Relaxed structures from a DFT study of Zn on Hf's site near the interface of amorphous HfO2 on amorphous InGaZn4O7

They can include metastable forms and reference structures, such as a clean host or a free molecule. Learned potentials proposed many of the starting structures, and made any amorphous part.

A periodic cell (Ga22Hf79In22O314Zn89, charge -2), relaxed in HSE06:
526
Lattice="11 11 0 -11 11 0 0 0 26.5684" pbc="T T T"
O -6.593 8.614 0.094
O 4.381 8.624 0.149
O -0.039 18.113 0.547
O -0.053 7.111 0.55
O 2.962 17.48 0.636
O 2.935 6.496 0.673
In 1.462 2.513 0.84
In 1.475 13.517 0.841
O -4.212 8.962 0.891
O 6.77 8.953 0.909
O -1.274 9.493 0.88
O -1.289 20.492 0.88
Zn 0.167 10.788 1.042
Zn 0.152 21.783 1.042
Zn -3.654 7.094 1.091
Zn -3.655 18.083 1.106
O -4.824 5.535 1.311
O -4.843 16.532 1.325
Zn -8.136 8.378 1.373
Zn -5.088 12.782 1.409
Zn 5.898 12.784 1.423
O 1.288 4.471 1.462
Zn 2.858 8.372 1.467
O -9.131 9.969 1.466
O 1.859 9.966 1.512
O -5.835 10.973 1.476
O 5.161 10.97 1.519
O 1.315 15.481 1.456
In -3.003 10.5 1.556
In 7.977 10.491 1.578
Zn 4.419 17.007 1.939
O -0.14 1.578 2.017
Zn 4.416 6.031 1.979
O -0.128 12.59 2.009
Zn -7.67 11.071 2.138
Zn -0.837 7.914 2.18
Zn 3.321 11.071 2.168
Zn -0.838 18.912 2.18
O -3.172 12.424 2.265
O 7.814 12.418 2.293
Zn 5.54 9.124 2.493
Zn -5.454 9.179 2.465
O -8.374 12.864 2.461
O 2.626 12.875 2.473
O -5.594 14.19 2.605
O 5.386 14.233 2.578
O -2.113 4.1 2.709
Zn -4.09 4.361 2.709
Ga -1.696 13.361 2.747
O -2.118 15.117 2.673
Zn -4.098 15.352 2.705
Ga -1.702 2.34 2.777
O -2.574 7.226 2.778
O -6.744 7.821 2.812
O -2.57 18.234 2.776
O 4.228 7.801 2.896
Zn 1.478 5.165 3.205
Zn 1.485 16.173 3.209
O 3.457 5.402 3.608
O 7.043 9.94 3.57
O -3.95 9.956 3.559
O 3.467 16.448 3.618
O 0.117 17.488 3.645
Zn 0.987 1.836 3.7
O 0.108 6.483 3.674
Zn 0.986 12.852 3.718
In -7.263 14.194 3.74
In 3.74 14.211 3.743
O -0.748 9.151 3.917
O -0.711 20.159 3.91
O -6.994 10.548 3.979
O 3.96 10.591 4.024
In -1.969 5.695 4.132
In -1.98 16.701 4.113
O 1.723 3.516 4.425
Zn -2.796 8.665 4.418
Zn -5.209 11.214 4.421
Zn 5.766 11.192 4.401
O 1.736 14.536 4.431
O -1.034 1.854 4.508
Zn 8.228 8.712 4.495
O -1.043 12.877 4.48
Ga 3.696 18.117 4.504
O -3.924 4.874 4.631
Ga 3.597 7.024 4.621
O 2.174 8.346 4.576
O -3.928 15.855 4.625
O 2.212 19.331 4.615
Zn -0.866 10.938 4.695
Ga 0.393 7.935 4.782
Zn 10.162 10.919 4.751
Ga 0.416 18.922 4.76
O 5.022 13.072 5.037
O -9.705 11.301 5.073
O 1.254 11.292 5.086
O -6.002 13.045 5.054
Ga -8.245 10.037 5.158
Ga 2.718 10.02 5.176
Zn -4.652 14.342 5.501
Zn 6.377 14.351 5.511
O -2.732 7.188 5.667
O -5.946 7.402 5.687
O 5.023 7.367 5.726
O -2.756 18.17 5.656
O -0.993 15.928 5.832
Zn 1.032 4.686 5.893
O -0.979 4.952 5.871
Zn 0.999 15.648 5.924
Zn -1.437 3.041 6.104
Zn -4.489 6.14 6.095
O 8.871 10.332 6.076
O -2.119 10.444 6.075
Zn -1.461 14.039 6.088
Zn -4.502 17.125 6.081
O 2.366 6.088 6.216
O 5.988 10.812 6.383
O -4.956 10.856 6.408
O 2.282 17.019 6.386
O 0.022 18.873 6.537
Ga 1.186 1.366 6.618
O 0.074 7.936 6.584
Ga 1.181 12.304 6.66
O -3.25 13.429 6.748
O 7.771 13.381 6.713
Zn 5.304 8.936 6.845
Zn -5.661 8.999 6.776
Zn -6.314 12.279 6.811
Zn 4.679 12.295 6.769
O 0.468 3.013 6.906
O 3.255 9.473 6.891
O -7.639 9.587 6.859
Ga 7.68 11.46 6.913
O 0.436 13.94 6.913
O -5.684 15.476 6.882
O 5.35 15.513 6.898
Ga -3.301 11.527 6.992
In -1.556 6.563 7.33
Zn -0.884 9.574 7.319
In -1.582 17.539 7.306
O 2.86 12.093 7.377
O -8.163 12.165 7.385
Zn -0.773 20.528 7.377
Zn 3.694 5.323 7.466
Zn 2.009 7.68 7.544
Zn 3.683 16.272 7.494
O 0.003 0.358 7.606
Zn 1.882 18.544 7.604
O 0.149 11.228 7.737
O -3.391 5.541 8.004
O -3.426 16.533 7.97
O 6.271 8.336 8.442
O -4.714 8.357 8.381
Ga -8.366 10.45 8.441
In -4.472 14.676 8.44
In 6.556 14.672 8.45
Ga 2.669 10.437 8.499
O -5.771 13.011 8.535
O 5.247 13.012 8.505
O 1.33 20.123 8.644
Zn 0.591 3.886 8.712
O -1.695 8.385 8.684
O 7.68 11.229 8.716
Zn 0.647 14.848 8.705
O -0.389 16.487 8.683
O -1.626 19.349 8.735
O -0.346 5.584 8.758
O 3.495 6.88 8.766
O -3.047 11.268 8.767
O 2.552 4.168 8.917
O 1.496 9.049 8.908
O 2.61 15.116 8.899
O 3.449 17.9 8.903
Zn 3.338 13.334 9.215
Zn -7.763 13.37 9.188
Ga 0.167 0.921 9.36
Zn -6.418 8.379 9.515
Ga 0.271 11.891 9.466
In -4.249 6.473 9.646
O -6.94 10.238 9.646
O 4.212 10.245 9.618
Zn 5.79 11.488 9.575
In -4.275 17.503 9.604
Zn 4.566 8.31 9.698
O -9.037 11.775 9.738
O -0.412 2.583 9.76
In 7.753 9.342 9.836
In -3.42 9.422 9.775
O 2.084 11.788 9.81
O -0.281 13.563 9.82
Zn -5.628 11.71 9.966
O 5.363 15.893 10.022
O -5.678 15.955 10.036
In -0.195 8.878 10.159
O 10.045 10.854 10.285
In -0.038 19.892 10.28
In 3.278 5.566 10.421
Zn -2.851 12.387 10.405
Zn 8.324 12.362 10.392
O 7.385 14.116 10.4
O -3.693 14.168 10.417
In 3.3 16.468 10.448
Ga -0.748 16.861 10.421
Ga -0.71 5.888 10.51
O -0.762 10.823 10.461
O -2.558 6.08 10.913
O -4.974 7.979 10.873
O -2.58 17.109 10.852
O 0.571 18.006 10.93
O 6.254 8.047 10.954
O -6.943 13.083 11.011
O 0.456 7.176 11.076
O -4.217 11.033 11.066
O 6.979 11.014 11.08
O 4.077 13.128 11.059
O -2.18 8.891 11.428
Zn 5.6 14.348 11.376
Zn -5.494 14.423 11.375
In 3.378 11.046 11.544
O -1.965 19.848 11.504
Zn -2.508 4.214 11.637
O 3.733 7.358 11.569
In -8.026 11.007 11.626
Zn -0.125 2.564 11.734
O -0.482 4.507 11.726
O -9.507 9.568 11.672
Zn -2.617 15.288 11.654
O -0.618 15.536 11.718
Zn -0.264 13.61 11.774
O 1.673 9.961 12.044
O 2.419 4.706 12.133
Zn 2.002 8.085 12.072
O 2.279 15.603 12.073
O 3.75 17.809 12.127
Zn 2.079 18.828 12.062
Zn -1.601 10.612 12.211
Zn 9.546 10.636 12.196
O -1.976 12.6 12.243
O 9.158 12.633 12.28
Zn 2.744 13.703 12.43
O 1.238 1.434 12.473
Zn -2.729 7.408 12.536
O -6.44 9.723 12.495
Zn -8.257 13.688 12.514
Zn -2.754 18.391 12.507
Ga -5.875 7.978 12.588
Ga 5.166 8.043 12.59
O 4.784 9.856 12.609
Zn -4.807 10.825 12.929
Zn 6.457 10.828 12.927
O 1.001 12.916 13.025
Zn 0.541 16.456 13.04
Zn 0.665 5.398 13.134
O -5.855 15.033 13.184
O 5.179 15.043 13.165
O 6.487 7.022 13.441
O -4.486 7.06 13.435
O -7.174 11.921 13.456
O 3.713 12.036 13.479
O -2.775 4.116 13.563
O -2.831 15.118 13.578
Zn 3.512 16.191 13.588
O 1.443 7.196 13.696
Zn 1.032 10.942 13.702
O 6.564 12.655 13.746
O 1.369 18.149 13.714
Zn 3.475 4.962 13.806
O -4.495 12.634 13.798
Ga -2.777 13.279 13.821
Ga 8.305 13.283 13.829
O -1.47 6.699 13.871
O -0.817 9.999 13.853
O -1.485 17.711 13.874
O -0.785 21.056 13.889
Zn -4.47 5.106 13.989
Zn -10.121 11.251 14.012
Zn -4.523 16.08 14.041
Zn -0.255 19.186 14.242
Zn -0.252 8.144 14.252
O -3.9 9.64 14.256
O 7.181 9.587 14.281
O 2.94 3.16 14.431
O 2.989 14.293 14.431
O 4.495 8.248 14.638
Zn -6.991 10.286 14.608
Zn 4.088 10.349 14.596
O 0.027 4.351 14.689
O -6.52 8.283 14.717
Hf -6.233 13.243 14.734
Hf 4.84 13.297 14.658
O -0.055 15.333 14.663
O -8.915 9.844 14.909
O 2.194 9.853 14.953
Hf 1.171 13.782 15.011
O -1.756 12.533 15.147
O 9.229 12.476 15.168
Hf -1.639 5.265 15.325
Hf -2.307 10.362 15.332
Zn 1.217 2.971 15.372
Hf 2.555 7.812 15.364
Hf 8.736 10.338 15.384
Hf -1.707 16.327 15.361
O 3.112 16.856 15.42
Hf 2.5 18.796 15.385
O 3.103 5.866 15.455
Hf -4.519 7.861 15.514
Hf 6.517 7.872 15.51
O -3.715 5.925 15.622
O -3.721 16.933 15.645
O 0.92 11.969 15.656
O 0.949 1.097 15.754
O 4.818 11.749 16.006
O 5.154 14.834 16.013
O -5.834 14.852 16.018
O 0.612 7.992 16.087
O -2.571 8.397 16.087
O -6.266 11.725 16.084
O 0.59 18.849 16.091
O -2.544 19.367 16.145
O -2.749 3.8 16.232
O -2.763 14.809 16.254
O -0.786 10.049 16.582
O 7.571 11.438 16.617
O -3.47 11.473 16.571
O -0.71 21.004 16.58
O 1.879 14.395 16.843
Hf 1.27 10.336 16.866
Hf -9.694 10.453 16.899
O -5.643 6.569 17.003
O 5.336 6.554 17.015
O -5.146 9.111 17.009
O 5.835 9.115 16.971
O 1.992 3.525 17.084
Hf 3.5 4.798 17.139
O -1.177 6.073 17.138
Hf 3.439 15.718 17.073
O -8.136 8.799 17.169
O 2.873 8.752 17.19
Hf -2.245 13.083 17.187
Hf 8.795 13.092 17.184
O -1.2 17.051 17.173
Hf -4.369 4.724 17.354
Hf -0.946 8.087 17.395
Hf -4.369 15.707 17.389
Hf -0.876 19.069 17.452
Hf -5.163 11.075 17.681
Hf 5.855 11.09 17.67
O -0.737 3.536 18.087
O 1.944 11.727 18.089
O -0.737 14.526 18.062
Hf -6.556 7.95 18.162
Hf 4.466 7.949 18.179
O -9.008 11.77 18.184
O -0.843 1.035 18.302
O -0.859 12.046 18.298
O -3.742 13.835 18.308
O 7.264 13.825 18.287
O 2.987 17.239 18.338
Hf 0.96 2.394 18.546
O 3.033 6.263 18.461
Hf 0.918 13.34 18.518
O -6.083 15.246 18.533
O 4.896 15.26 18.478
O 0.303 9.394 18.606
O 0.341 20.427 18.629
O -3.32 5.822 18.753
O -3.332 16.817 18.77
O -2.25 8.658 18.905
O -2.226 19.666 18.936
O -6.301 9.89 18.964
O 4.721 9.893 18.952
O -3.534 11.248 19.035
O 7.453 11.233 19.063
Hf -1.44 5.12 19.2
O -5.899 12.498 19.248
O 5.093 12.493 19.21
Hf -1.451 16.11 19.194
O 2.301 14.795 19.286
O 0.322 17.884 19.349
O 0.34 6.858 19.399
O 2.282 3.775 19.523
Hf -1.654 10.606 19.554
Hf 9.354 10.621 19.567
O -5.383 7.435 19.814
O 5.628 7.448 19.838
Hf -6.811 14.232 20.127
Hf 4.185 14.231 20.068
Hf 1.85 16.681 20.096
Hf 1.848 5.677 20.186
Hf -3.349 7.673 20.269
Hf 7.662 7.695 20.299
Hf 1.039 8.749 20.349
Hf -3.806 12.968 20.299
Hf 7.191 12.971 20.287
O -2.372 3.628 20.365
O -2.36 14.623 20.366
Hf 1.055 19.766 20.36
O 0.59 1.989 20.544
O 0.609 12.993 20.515
O -8.612 10.301 20.588
O 2.381 10.303 20.555
Hf -6.653 10.962 20.572
Hf 4.345 10.955 20.559
O 2.741 18.576 20.646
O -0.069 15.685 20.732
O -0.101 4.684 20.773
O 2.698 7.593 20.775
O -2.032 12.111 20.839
O 8.958 12.117 20.849
O -2.027 6.406 20.936
O -2.021 17.401 20.939
O -0.14 10.323 21.035
O -5.087 14.395 21.139
O 5.892 14.397 21.105
O -0.14 21.325 21.056
O -7.658 12.647 21.22
O 3.325 12.657 21.165
O 3.599 16.025 21.188
O 3.661 5.095 21.258
O -2.656 9.5 21.282
O 8.339 9.506 21.306
O -4.841 11.508 21.442
O 6.137 11.519 21.445
Hf -1.023 2.733 21.578
Hf -1.01 13.726 21.569
Hf 4.692 7.324 21.675
Hf -6.309 7.358 21.652
Hf -9.435 11.717 21.832
Hf 1.573 11.709 21.816
O -6.278 9.423 21.886
O 4.705 9.422 21.885
O -4.289 7.956 22.141
O -0.046 7.97 22.062
O -0.046 18.975 22.069
O 6.702 7.971 22.166
O 1.409 16.93 22.313
O 1.401 5.901 22.353
Hf -0.787 5.888 22.473
Hf -0.773 16.886 22.462
O -5.253 5.868 22.652
O 5.792 5.873 22.692
Hf -4.387 10.012 22.689
Hf 6.576 10.028 22.711
O -3.106 13.527 22.682
O 7.869 13.528 22.682
Hf -1.103 9.841 22.839
Hf -1.127 20.85 22.85
O -0.154 12.154 22.936
O -0.166 1.15 22.953
O 1.771 3.271 22.988
O -9.381 9.721 23.018
O 1.592 9.735 22.998
O 1.763 14.264 22.969
Hf -4.433 15.049 22.983
Hf 6.546 15.049 22.961
Hf 2.98 15.689 23.133
O -0.69 3.928 23.212
Hf 2.993 4.692 23.18
O -0.679 14.93 23.192
O -2.719 5.471 23.43
O 3.59 7.239 23.387
Hf 1.569 7.713 23.416
O 3.571 18.266 23.353
Hf 1.542 18.709 23.447
O -2.698 16.475 23.456
O -2.708 10.861 23.552
O 8.272 10.867 23.567
O -6.356 14.477 23.645
O 4.632 14.474 23.63
O -2.149 8.241 23.769
O -8.662 11.995 23.79
O 2.363 11.989 23.768
O -2.162 19.251 23.791
Hf -3.884 7.062 24.082
Hf -3.891 18.066 24.099
O -5.261 11.592 24.238
O 5.727 11.587 24.24
Hf 0.552 2.467 24.477
O -0.004 6.733 24.477
O -4.922 8.88 24.48
O 6.053 8.882 24.509
Hf 0.554 13.471 24.473
O -0.023 17.718 24.479
Hf -3.221 12.488 24.64
O -0.232 9.678 24.747
Hf 7.761 12.491 24.654
O -0.228 20.665 24.747
Hf -6.942 12.873 24.848
Hf 4.061 12.875 24.845
Zn -1.858 4.114 24.893
O 2.491 5.653 24.903
Zn -1.849 15.128 24.889
O 2.477 16.662 24.859
Hf -9.169 10.428 24.998
Hf 1.832 10.434 24.983
O -3.812 14.556 24.975
O 7.181 14.565 24.963
O -1.457 2.089 25.114
O -1.443 13.095 25.102
O 2.162 8.418 25.241
O -5.393 6.114 25.253
O 5.598 6.126 25.283
O 2.152 19.403 25.27
Hf -7.083 7.155 25.448
Hf 3.906 7.165 25.492
O 2.403 2.89 25.6
Hf -1.136 8.087 25.63
O 2.403 13.892 25.592
Hf -1.146 19.086 25.642
O -0.006 4.1 25.74
O -7.331 11.009 25.73
O 3.66 11.017 25.745
O 0 15.103 25.734
O -2.799 6.99 25.897
O -2.802 17.986 25.914
Hf -5.426 10.182 26.031
O 0.825 11.879 26.044
O 0.816 0.879 26.052
Hf 5.556 10.177 26.064
O -3.697 11.37 26.298
O 7.281 11.374 26.318
Zn -5.099 15.393 26.256
Zn 5.911 15.389 26.252
Hf 1.09 5.64 26.4
O -5.897 13.595 26.373
O 5.109 13.592 26.37
Hf 1.099 16.642 26.388
